Relaxed crystal structures

CuGa2Se4 (P-42m), relaxed in r2SCAN:
{"group": "P-42m", "cell": {"a": 5.324, "c": 5.773}, "sites": [["Cu", "1a", 0, 0, 0], ["Ga", "2f", 0.5, 0, 0.5], ["Se", "4n", 0.2616, 0.2616, 0.2383]]}

LuCuGaO4 (R3m), relaxed in r2SCAN:
{"group": "R3m", "cell": {"a": 3.473, "c": 23.79}, "sites": [["Lu", "3a", 0, 0, 0], ["Cu", "3a", 0, 0, 0.2148], ["Ga", "3a", 0, 0, 0.7914], ["O", "3a", 0, 0, 0.2954], ["O", "3a", 0, 0, 0.7131], ["O", "3a", 0, 0, 0.1289], ["O", "3a", 0, 0, 0.8711]]}

W4CuGa2 (I4/mmm), relaxed in r2SCAN:
{"group": "I4/mmm", "cell": {"a": 3.213, "c": 20.395}, "sites": [["Cu", "2a", 0, 0, 0], ["Ga", "4e", 0, 0, 0.4332], ["W", "4e", 0, 0, 0.1398], ["W", "4e", 0, 0, 0.2905]]}

Sc3TaOs2Cu (I4mm), relaxed in r2SCAN:
{"group": "I4mm", "cell": {"a": 3.149, "c": 25.292}, "sites": [["Ta", "2a", 0, 0, 0], ["Os", "2a", 0, 0, 0.5613], ["Sc", "2a", 0, 0, 0.1293], ["Cu", "2a", 0, 0, 0.6949], ["Sc", "2a", 0, 0, 0.2618], ["Sc", "2a", 0, 0, 0.871], ["Os", "2a", 0, 0, 0.4377]]}

Sc2Hf2Os2Cu (I4mm), relaxed in r2SCAN:
{"group": "I4mm", "cell": {"a": 3.225, "c": 24.251}, "sites": [["Cu", "2a", 0, 0, 0], ["Sc", "2a", 0, 0, 0.5681], ["Os", "2a", 0, 0, 0.1355], ["Hf", "2a", 0, 0, 0.6999], ["Os", "2a", 0, 0, 0.2705], ["Hf", "2a", 0, 0, 0.8349], ["Sc", "2a", 0, 0, 0.4306]]}

Hf2Os2CuAl2 (I4mm), relaxed in r2SCAN:
{"group": "I4mm", "cell": {"a": 3.155, "c": 22.22}, "sites": [["Cu", "2a", 0, 0, 0], ["Al", "2a", 0, 0, 0.5657], ["Os", "2a", 0, 0, 0.1255], ["Hf", "2a", 0, 0, 0.7006], ["Os", "2a", 0, 0, 0.2758], ["Hf", "2a", 0, 0, 0.8512], ["Al", "2a", 0, 0, 0.4383]]}

MgHf3Os2Cu (I4mm), relaxed in r2SCAN:
{"group": "I4mm", "cell": {"a": 3.188, "c": 24.677}, "sites": [["Hf", "2a", 0, 0, 0], ["Os", "2a", 0, 0, 0.5677], ["Hf", "2a", 0, 0, 0.1335], ["Cu", "2a", 0, 0, 0.7], ["Mg", "2a", 0, 0, 0.2645], ["Hf", "2a", 0, 0, 0.8663], ["Os", "2a", 0, 0, 0.4318]]}

Ti2Re3Cu2 (I4/mmm), relaxed in r2SCAN:
{"group": "I4/mmm", "cell": {"a": 3.09, "c": 20.645}, "sites": [["Re", "2a", 0, 0, 0], ["Re", "4e", 0, 0, 0.4234], ["Ti", "4e", 0, 0, 0.1509], ["Cu", "4e", 0, 0, 0.2801]]}

Ti4Re2Cu (I4mm), relaxed in r2SCAN:
{"group": "I4mm", "cell": {"a": 3.127, "c": 21.606}, "sites": [["Ti", "2a", 0, 0, 0], ["Re", "2a", 0, 0, 0.5732], ["Ti", "2a", 0, 0, 0.1384], ["Cu", "2a", 0, 0, 0.7106], ["Ti", "2a", 0, 0, 0.2807], ["Ti", "2a", 0, 0, 0.8599], ["Re", "2a", 0, 0, 0.427]]}

Hf3Os2CuBe (I4mm), relaxed in r2SCAN:
{"group": "I4mm", "cell": {"a": 3.171, "c": 22.421}, "sites": [["Hf", "2a", 0, 0, 0], ["Os", "2a", 0, 0, 0.5754], ["Hf", "2a", 0, 0, 0.1466], ["Cu", "2a", 0, 0, 0.7317], ["Be", "2a", 0, 0, 0.2709], ["Hf", "2a", 0, 0, 0.8533], ["Os", "2a", 0, 0, 0.4252]]}
